Relaxed surfaces of Zr2Te3 (R-3)

Miller indices refer to the conventional cell with roughly a = 7.0 Å, c = 20.3 Å. A slab's termination, or an adsorbate's site, needn't be the most stable one. Unless it was free, the lattice is the bulk crystal's, which may come from another functional.

A (2-1-13) slab (18 Te and 12 Zr atoms), relaxed in r2SCAN with the first 11 atoms held:
30
Lattice="7.8745 0 0 3.1393 11.7672 0 0 0 23.0644" pbc="T T F"
Te 3.31 11.601 6.755
Te 1.605 3.764 7.426
Te 2.667 7.679 7.465
Te 4.526 1.028 7.938
Te 5.583 4.759 7.878
Te 6.488 8.502 7.872
Zr 7.047 2.273 8.016
Zr 8.894 10.103 8.037
Zr 8.135 6.27 8.07
Zr 5.634 11.026 8.342
Zr 3.139 5.465 9.368
Zr 7.096 8.765 10.74
Te 9.731 9.996 10.738
Te 7.539 2.216 10.766
Zr 5.019 0.674 10.858
Zr 5.922 4.718 10.871
Te 8.555 6.15 10.852
Te 4.49 7.339 11.041
Te 3.371 3.174 11.072
Te 5.445 11.206 11.061
Zr 7.843 0.016 12.76
Zr 5.028 7.025 13.72
Zr 6.035 10.875 13.718
Zr 3.956 3.346 13.775
Te 6.534 4.568 13.756
Te 7.541 8.448 13.764
Te 5.322 0.731 13.94
Te 1.602 1.659 14.488
Te 3.612 9.506 14.46
Te 2.796 5.633 14.816

A (2-1-13) slab with H added as an adsorbate (1 H, 18 Te and 12 Zr atoms), relaxed in r2SCAN with the first 19 atoms held:
31
Lattice="7.8745 0 0 3.1393 11.7672 0 0 0 23.0644" pbc="T T F"
Te 2.956 5.566 5.545
Te 1.66 1.631 6.114
Te 3.66 9.495 6.122
Te 5.432 0.695 6.573
Zr 4.079 3.308 6.701
Zr 5.124 6.979 6.715
Te 7.635 8.407 6.698
Te 6.652 4.533 6.816
Zr 6.11 10.843 6.823
Zr 3.185 11.755 7.872
Te 3.434 3.202 9.386
Te 4.51 7.272 9.368
Te 5.604 11.122 9.492
Zr 5.084 0.744 9.583
Zr 7.077 8.616 9.638
Zr 5.929 4.72 9.692
Te 8.549 6.11 9.783
Te 7.58 2.263 9.89
Te 9.643 9.961 9.907
Zr 3.015 5.397 11.395
H 4.878 1.321 11.492
Zr 6.545 11.734 12.199
Zr 6.649 2.029 12.527
Zr 8.109 6.462 12.496
Te 6.563 8.875 12.587
Te 5.596 4.792 12.678
Zr 9.205 10.151 12.654
Te 1.323 3.805 13.134
Te 3.772 11.682 13.084
Te 2.743 7.679 13.16
Te 5 0.602 14.42

A (2-1-13) slab with H added as an adsorbate (1 H, 18 Te and 12 Zr atoms), relaxed in r2SCAN with the first 19 atoms held:
31
Lattice="7.8745 0 0 3.1393 11.7672 0 0 0 23.0644" pbc="T T F"
Te 2.956 5.566 5.545
Te 1.66 1.631 6.114
Te 3.66 9.495 6.122
Te 5.432 0.695 6.573
Zr 4.079 3.308 6.701
Zr 5.124 6.979 6.715
Te 7.635 8.407 6.698
Te 6.652 4.533 6.816
Zr 6.11 10.843 6.823
Zr 3.185 11.755 7.872
Te 3.434 3.202 9.386
Te 4.51 7.272 9.368
Te 5.604 11.122 9.492
Zr 5.084 0.744 9.583
Zr 7.077 8.616 9.638
Zr 5.929 4.72 9.692
Te 8.549 6.11 9.783
Te 7.58 2.263 9.89
Te 9.643 9.961 9.907
Zr 3.154 5.403 11.36
H 1.158 1.039 11.888
Zr 5.479 11.241 12.279
Zr 8.09 6.408 12.485
Te 4.641 0.983 12.627
Zr 7.392 1.867 12.599
Zr 8.948 10.034 12.563
Te 5.724 4.613 12.665
Te 6.416 8.636 12.665
Te 2.698 7.668 13.099
Te 1.533 3.879 13.272
Te 3.286 11.313 14.183

A (2-1-13) slab (18 Te and 12 Zr atoms), relaxed in r2SCAN with the first 19 atoms held:
30
Lattice="7.8745 0 0 3.1393 11.7672 0 0 0 23.0644" pbc="T T F"
Te 2.956 5.566 5.545
Te 1.66 1.631 6.114
Te 3.66 9.495 6.122
Te 5.432 0.695 6.573
Zr 4.079 3.308 6.701
Zr 5.124 6.979 6.715
Te 7.635 8.407 6.698
Te 6.652 4.533 6.816
Zr 6.11 10.843 6.823
Zr 3.185 11.755 7.872
Te 3.434 3.202 9.386
Te 4.51 7.272 9.368
Te 5.604 11.122 9.492
Zr 5.084 0.744 9.583
Zr 7.077 8.616 9.638
Zr 5.929 4.72 9.692
Te 8.549 6.11 9.783
Te 7.58 2.263 9.89
Te 9.643 9.961 9.907
Zr 3.044 5.427 11.375
Zr 6.463 11.695 12.203
Zr 8.115 6.465 12.5
Zr 6.708 2.1 12.551
Te 6.539 8.859 12.59
Zr 9.133 10.243 12.625
Te 5.597 4.833 12.69
Te 1.364 3.837 13.143
Te 2.717 7.741 13.112
Te 3.733 11.7 13.129
Te 4.921 0.74 14.344

A (2-1-13) slab with S added as an adsorbate (1 S, 18 Te and 12 Zr atoms), relaxed in r2SCAN with the first 19 atoms held:
31
Lattice="7.8745 0 0 3.1393 11.7672 0 0 0 23.0644" pbc="T T F"
Te 2.956 5.566 5.545
Te 1.66 1.631 6.114
Te 3.66 9.495 6.122
Te 5.432 0.695 6.573
Zr 4.079 3.308 6.701
Zr 5.124 6.979 6.715
Te 7.635 8.407 6.698
Te 6.652 4.533 6.816
Zr 6.11 10.843 6.823
Zr 3.185 11.755 7.872
Te 3.434 3.202 9.386
Te 4.51 7.272 9.368
Te 5.604 11.122 9.492
Zr 5.084 0.744 9.583
Zr 7.077 8.616 9.638
Zr 5.929 4.72 9.692
Te 8.549 6.11 9.783
Te 7.58 2.263 9.89
Te 9.643 9.961 9.907
Zr 3.077 5.482 11.332
Te 4.433 1.057 12.46
Zr 7.028 2.31 12.547
Zr 8.092 6.293 12.506
Te 6.381 8.615 12.462
Te 5.559 4.793 12.706
Zr 8.904 10.165 12.84
Te 1.562 3.801 13.208
Te 2.612 7.684 13.175
Te 3.407 11.73 13.723
Zr 6.24 10.926 14.01
S 8.087 10.328 15.301

A (2-1-13) slab (18 Te and 12 Zr atoms), relaxed in r2SCAN with the first 19 atoms held:
30
Lattice="7.8745 0 0 3.1393 11.7672 0 0 0 23.0644" pbc="T T F"
Te 2.956 5.566 5.545
Te 1.66 1.631 6.114
Te 3.66 9.495 6.122
Te 5.432 0.695 6.573
Zr 4.079 3.308 6.701
Zr 5.124 6.979 6.715
Te 7.635 8.407 6.698
Te 6.652 4.533 6.816
Zr 6.11 10.843 6.823
Zr 3.185 11.755 7.872
Te 3.434 3.202 9.386
Te 4.51 7.272 9.368
Te 5.604 11.122 9.492
Zr 5.084 0.744 9.583
Zr 7.077 8.616 9.638
Zr 5.929 4.72 9.692
Te 8.549 6.11 9.783
Te 7.58 2.263 9.89
Te 9.643 9.961 9.907
Zr 3.122 5.465 11.325
Zr 5.628 11.023 12.223
Zr 7.037 2.244 12.548
Zr 8.126 6.267 12.501
Zr 8.884 10.124 12.526
Te 4.509 1.034 12.624
Te 5.598 4.744 12.71
Te 6.484 8.501 12.692
Te 2.646 7.695 13.146
Te 1.585 3.749 13.172
Te 3.308 11.59 13.816

A (2-1-13) slab with Te3Zr beyond the crystal's formula (24 Te and 15 Zr atoms), relaxed in r2SCAN+rVV10:
39
Lattice="7.829 0 0 3.1155 11.6893 0 0 0 24.8309" pbc="T T F"
Te 2.763 5.569 7.08
Te 1.626 1.647 7.343
Te 3.591 9.43 7.426
Te 5.395 0.675 7.881
Zr 4.001 3.271 8.022
Te 7.541 8.385 7.973
Te 6.556 4.517 8.05
Zr 5.033 6.956 8.052
Zr 6.02 10.814 8.089
Zr 0.082 0.01 9.173
Te 3.404 3.133 10.708
Te 4.515 7.275 10.734
Te 5.563 11.06 10.823
Zr 5.104 0.699 10.909
Te 8.552 6.069 10.947
Zr 7.144 8.595 10.943
Zr 5.959 4.652 10.977
Te 7.597 2.21 11.094
Te 9.695 9.895 11.091
Zr 3.115 5.429 12.415
Te 4.365 0.964 13.74
Te 6.463 8.649 13.737
Zr 6.916 2.264 13.888
Te 5.508 4.79 13.884
Zr 8.101 6.207 13.854
Zr 8.956 10.16 13.922
Te 3.783 11.488 14.008
Te 1.716 3.584 14.097
Te 2.827 7.726 14.123
Zr 6.149 10.849 15.657
Zr 0.21 0.045 16.742
Zr 1.198 3.903 16.779
Te 7.504 6.342 16.781
Zr 2.23 7.588 16.809
Te 6.519 2.474 16.858
Te 8.665 10.184 16.949
Te 2.64 1.429 17.405
Te 4.605 9.212 17.488
Te 3.468 5.289 17.751

A (2-1-13) slab with Te4 beyond the crystal's formula (46 Te and 28 Zr atoms), relaxed in r2SCAN+rVV10:
74
Lattice="12.0973 0 0 -4.0324 15.1298 0 0 0 24.8309" pbc="T T F"
Te 4.074 6.379 7.068
Te 0.01 6.46 7.318
Te 8.052 6.531 7.395
Te 5.937 14.021 7.393
Te -2.099 14.085 7.377
Te 0.019 2.556 7.85
Te 2.06 10.43 7.906
Te 4.029 2.433 8.023
Te 8.025 2.477 7.968
Zr 5.988 4.546 8.023
Zr 2.153 4.587 7.987
Te -1.966 10.12 7.954
Zr 10.004 4.564 8.061
Te 6.266 9.836 8.075
Zr 8.107 12.122 8.066
Zr 4.388 11.81 8.167
Zr 8.079 15.073 9.134
Zr -1.943 7.559 9.163
Te -0.034 12.636 10.582
Te 1.869 5.139 10.683
Te 6.166 5.087 10.712
Te 10.105 5.065 10.801
Zr 1.982 10.65 10.786
Te 4.226 12.619 10.786
Te 8.125 12.618 10.821
Zr -0.003 2.844 10.878
Zr 8.166 2.9 10.905
Zr 3.941 3.053 10.913
Zr -1.979 10.438 10.852
Te 2.069 0.808 11.041
Te 4.035 8.447 10.989
Zr 6.184 10.415 11.019
Te 10.043 0.767 11.088
Te 6.028 0.953 11.062
Te 8.1 8.317 11.126
Te 0.101 8.406 11.087
Zr 4.032 5.953 12.415
Zr 2.016 13.518 12.415
Te 7.964 3.499 13.743
Te -0.035 3.589 13.705
Te -1.978 11.139 13.743
Zr 1.881 1.49 13.812
Te 4.029 3.459 13.842
Te 2.036 10.953 13.769
Te 5.995 11.097 13.79
Zr 4.124 8.852 13.918
Zr -0.101 9.005 13.926
Zr 6.083 1.255 14.045
Zr 10.044 1.467 13.979
Te 10.057 6.84 14.03
Zr 8.068 9.061 13.953
Te -0.194 14.417 14.045
Te 8.005 14.417 14.01
Te 1.899 6.818 14.119
Te 6.196 6.766 14.148
Te 4.067 14.399 14.249
Zr 10.008 4.347 15.668
Zr 8.051 11.963 15.697
Zr 3.677 0.096 16.664
Te 1.799 2.07 16.756
Zr -1.939 7.342 16.77
Zr 5.912 7.318 16.844
Zr 2.077 7.359 16.808
Te 4.036 9.472 16.808
Zr 8.023 14.914 16.765
Te 6.005 1.476 16.925
Te 10.031 1.786 16.877
Te 0.04 9.429 16.862
Te 8.046 9.35 16.981
Te 0.013 5.375 17.436
Te -1.905 13.014 17.438
Te 8.055 5.446 17.513
Te 6.131 12.95 17.454
Te 3.99 5.526 17.763

A (2-1-13) slab with Te5 beyond the crystal's formula (44 Te and 26 Zr atoms), relaxed in r2SCAN+rVV10:
70
Lattice="7.829 0 0 -1.598 23.3786 0 0 0 24.8309" pbc="T T F"
Te 2.742 5.637 7.002
Te 1.581 1.787 7.379
Te -1.178 21.258 7.384
Te 3.524 9.434 7.503
Te 4.649 13.32 7.486
Te 5.358 0.777 7.829
Te 2.754 20.212 7.91
Zr 1.228 22.58 7.925
Zr 3.97 3.36 7.99
Te 6.534 4.576 8.043
Zr 4.991 7.019 8.046
Te -0.338 8.423 7.99
Te 0.602 12.333 7.982
Zr 5.955 10.883 8.076
Zr 0.03 0.024 9.12
Zr 3.096 11.77 9.204
Te -0.134 18.727 10.438
Te 6.615 14.899 10.594
Zr 2.361 20.224 10.627
Te 3.393 3.16 10.684
Te 4.475 7.303 10.742
Te 0.867 22.744 10.711
Zr 5.117 0.774 10.836
Te 5.526 11.058 10.839
Te 3.796 17.668 10.843
Zr 0.321 12.436 10.869
Zr 5.951 4.695 10.955
Te 0.722 6.073 10.96
Zr 7.107 8.562 10.953
Te 7.585 2.254 11.065
Te 4.92 21.621 11.057
Te 1.789 9.927 11.157
Te 2.817 13.902 11.225
Zr 1.154 16.294 11.172
Zr 3.115 5.429 12.415
Zr 6.231 17.119 12.415
Te 1.816 20.336 13.606
Te 4.442 0.932 13.674
Zr 3.479 17.944 13.659
Te 6.475 8.605 13.766
Te -0.287 12.617 13.774
Zr 6.953 2.297 13.878
Te 5.509 4.785 13.871
Zr 0.28 6.164 13.876
Zr 1.114 10.085 13.995
Te 0.837 16.57 13.988
Zr 4.312 21.801 13.962
Te -0.893 23.18 13.992
Te 1.756 3.556 14.089
Te 2.838 7.699 14.147
Te 3.766 11.494 14.12
Zr 2.272 14.013 14.204
Te 5.846 19.339 14.237
Te 4.767 15.51 14.393
Zr 1.537 22.468 15.627
Zr 6.201 10.835 15.711
Te 6.569 2.436 16.841
Zr 1.24 3.84 16.785
Te -0.303 6.282 16.788
Zr 2.261 7.499 16.841
Te 4.03 21.904 16.849
Zr -1.322 23.355 16.755
Zr 3.405 11.657 16.906
Te 1.879 14.026 16.921
Te 0.873 10.082 17.002
Te 2.707 1.425 17.328
Te -0.016 20.917 17.345
Te 5.811 12.979 17.447
Te 4.65 9.072 17.452
Te 3.489 5.222 17.829

A (2-1-13) slab with Te5 beyond the crystal's formula (44 Te and 26 Zr atoms), relaxed in r2SCAN+rVV10:
70
Lattice="12.0973 0 0 -4.0324 15.1298 0 0 0 24.8309" pbc="T T F"
Te 4.08 6.387 6.98
Te 0.001 6.49 7.328
Te 8.015 6.633 7.441
Te 6.077 14.089 7.502
Te -1.924 14.072 7.615
Te 8.031 2.517 7.886
Te 0.024 2.614 7.856
Te -1.92 10.143 7.942
Te 4.031 2.472 8.009
Zr 2.179 4.632 7.984
Zr 6.017 4.596 7.988
Zr 9.971 4.632 8.038
Te 6.089 10.134 8.002
Zr 8.085 12.143 7.991
Zr -4.012 15.108 9.114
Zr -1.947 7.602 9.181
Te 3.969 12.515 10.518
Te 0.016 12.54 10.571
Te 1.879 5.13 10.69
Te 6.177 5.148 10.683
Zr 6.007 10.495 10.732
Te 6.037 0.876 10.816
Zr -0.064 2.883 10.843
Zr 8.144 2.934 10.807
Te 10.087 5.107 10.791
Te 8.091 12.574 10.78
Zr 4.015 3.081 10.87
Zr -1.925 10.418 10.856
Te 3.955 8.45 10.981
Te 10.032 0.796 11.086
Te 2.057 0.921 11.142
Te 8.055 8.41 11.124
Te 0.087 8.365 11.157
Zr 1.966 10.596 11.237
Zr 4.032 5.953 12.415
Zr 2.016 13.518 12.415
Zr 6.099 1.309 13.594
Te 0.01 3.495 13.707
Te 7.978 3.541 13.674
Te 6.008 10.985 13.689
Te -1.967 11.11 13.745
Te 4.11 3.455 13.85
Zr 9.99 1.488 13.975
Te 10.075 6.799 14.04
Zr 4.05 8.824 13.96
Zr -0.079 8.971 14.023
Zr 8.129 9.023 13.987
Te 2.028 11.029 14.015
Zr 2.058 1.411 14.099
Te 1.888 6.758 14.147
Te 6.186 6.775 14.141
Te 8.039 14.461 14.051
Te 0.063 14.521 14.313
Te 4.017 14.495 14.26
Zr 10.012 4.303 15.65
Zr 8.044 11.927 15.717
Te 1.976 1.772 16.829
Zr -1.906 7.274 16.793
Zr 2.047 7.309 16.843
Zr 5.886 7.273 16.847
Te 4.034 9.434 16.822
Zr 8.045 14.892 16.84
Te 9.985 1.762 16.889
Te 0.034 9.388 16.945
Te 8.04 9.292 16.975
Te 5.957 12.963 17.216
Te -2.044 12.946 17.328
Te 0.05 5.272 17.39
Te 8.064 5.415 17.503
Te 3.985 5.519 17.851

A (2-1-13) slab with Te beyond the crystal's formula (46 Te and 30 Zr atoms), relaxed in r2SCAN+rVV10:
76
Lattice="12.0973 0 0 -4.0324 15.1298 0 0 0 24.8309" pbc="T T F"
Te 4.096 6.335 7.1
Te -0.022 6.311 7.295
Te 8.041 6.44 7.398
Te -2.014 14.052 7.362
Te 6.011 14.056 7.4
Te -2.189 9.891 7.812
Te 2.007 10.476 7.784
Te 0.05 2.519 7.936
Te 7.991 2.368 8.025
Zr 2.224 4.533 8.041
Te 6.202 9.793 7.993
Te 4.046 2.371 8.078
Zr 9.946 4.443 8.129
Zr 6.017 4.476 8.066
Zr 8.027 12.063 8.121
Zr -0.382 11.923 8.173
Zr 4.445 11.862 8.166
Zr -1.945 7.371 9.163
Zr 8.071 15.058 9.212
Te 1.886 5.065 10.721
Te 6.183 5.092 10.741
Zr -2.05 10.425 10.787
Te 4.191 12.644 10.764
Te -0.168 12.689 10.767
Te 10.092 5.004 10.858
Te 3.995 8.448 10.922
Zr 6.148 10.453 10.887
Zr 1.98 10.634 10.884
Te 8.084 12.619 10.851
Te 6.039 0.875 11.009
Zr -0.019 2.797 11.006
Zr 8.092 2.872 10.988
Zr 4.04 3.012 11.008
Te 8.044 8.295 11.044
Te 0.077 8.391 11.036
Te 2.082 0.804 11.109
Te 10.029 0.754 11.136
Zr 4.032 5.953 12.415
Zr 2.016 13.518 12.415
Te 5.983 11.102 13.722
Te -1.964 11.151 13.695
Te 7.988 3.515 13.795
Te 0.021 3.61 13.787
Zr 4.025 8.894 13.823
Zr -0.027 9.033 13.843
Zr 8.084 9.109 13.825
Te 2.026 11.031 13.821
Zr 6.085 1.271 13.947
Zr 1.917 1.452 13.944
Te 4.07 3.458 13.909
Zr 10.115 1.481 14.044
Te 10.07 6.901 13.973
Te 8.045 14.417 13.979
Te 1.882 6.813 14.09
Te 6.179 6.84 14.11
Te 4.2 14.347 14.064
Te -0.158 14.392 14.067
Zr 8.059 11.977 15.619
Zr 10.01 4.535 15.668
Zr 3.62 0.043 16.664
Zr -1.881 7.462 16.702
Zr 8.103 14.973 16.71
Zr 4.414 15.113 16.658
Te 1.863 2.112 16.838
Zr 2.048 7.43 16.765
Zr 5.841 7.372 16.79
Te 0.074 9.538 16.806
Te 4.019 9.534 16.753
Te 8.014 9.387 16.895
Te 6.057 1.43 17.047
Te 10.254 2.014 17.019
Te 0.024 5.466 17.433
Te -1.978 12.98 17.431
Te 8.087 5.595 17.536
Te 6.046 12.984 17.469
Te 3.969 5.571 17.731

A (2-1-13) slab with Te3 beyond the crystal's formula (42 Te and 26 Zr atoms), relaxed in r2SCAN+rVV10:
68
Lattice="7.829 0 0 -1.598 23.3786 0 0 0 27.9288" pbc="T T F"
Te -0.82 21.11 7.419
Te 1.388 1.909 7.626
Te 5.373 0.536 7.83
Zr 1.149 22.965 7.879
Zr 6.228 23.311 9.107
Te 5.82 11.014 10.278
Te 3.615 3.233 10.427
Te 4.734 7.135 10.393
Te -0.014 18.72 10.445
Te 6.708 14.839 10.51
Te 0.873 22.669 10.695
Zr 5.048 0.688 10.778
Te 0.669 6.149 10.875
Te 3.808 17.713 10.944
Te 7.549 2.173 11.056
Zr 6.001 4.631 11.128
Te 2.795 13.782 11.121
Te 4.865 21.529 11.093
Zr 7.098 8.721 11.191
Te 1.829 9.969 11.172
Zr 1.304 16.229 11.237
Zr 2.346 20.173 11.244
Zr 0.265 12.363 11.256
Zr 3.175 5.463 12.167
Zr 6.286 17.039 12.296
Te 4.412 0.94 13.662
Zr 6.965 2.271 13.911
Te 5.488 4.818 13.883
Zr 0.343 6.183 13.883
Te 6.465 8.614 13.872
Te -0.281 12.673 13.949
Zr 3.469 17.889 13.93
Te 1.731 20.29 13.91
Te -0.908 23.176 13.948
Te 1.799 3.616 13.98
Zr 1.175 10.105 14.045
Te 3.858 11.471 14.045
Zr 2.381 14.018 14.017
Te 0.827 16.491 13.981
Te 6.017 19.377 14.019
Zr 4.279 21.778 13.998
Te 2.881 7.675 14.056
Te 4.935 15.348 14.266
Zr 1.462 22.628 15.632
Zr 6.171 10.826 15.762
Zr 0.213 0.059 16.691
Zr 1.252 3.926 16.673
Zr 2.248 7.568 16.738
Zr 5.403 19.494 16.684
Te 6.551 2.506 16.808
Te -0.312 6.319 16.756
Zr 3.345 11.658 16.801
Te 2.883 18.138 16.836
Te 1.798 14.116 16.873
Te 3.941 21.954 16.985
Te 0.848 10.139 17.054
Zr 4.299 15.601 17.151
Te -0.954 16.998 17.234
Te 2.639 1.449 17.419
Te 4.613 9.153 17.536
Te 5.731 13.056 17.502
Te -0.066 20.947 17.483
Te 3.526 5.274 17.651
Zr 1.521 16.356 18.822
Zr 6.6 16.702 20.05
Te 3.974 15.753 20.099
Te 0.13 14.38 20.302
Te 0.74 18.557 20.51
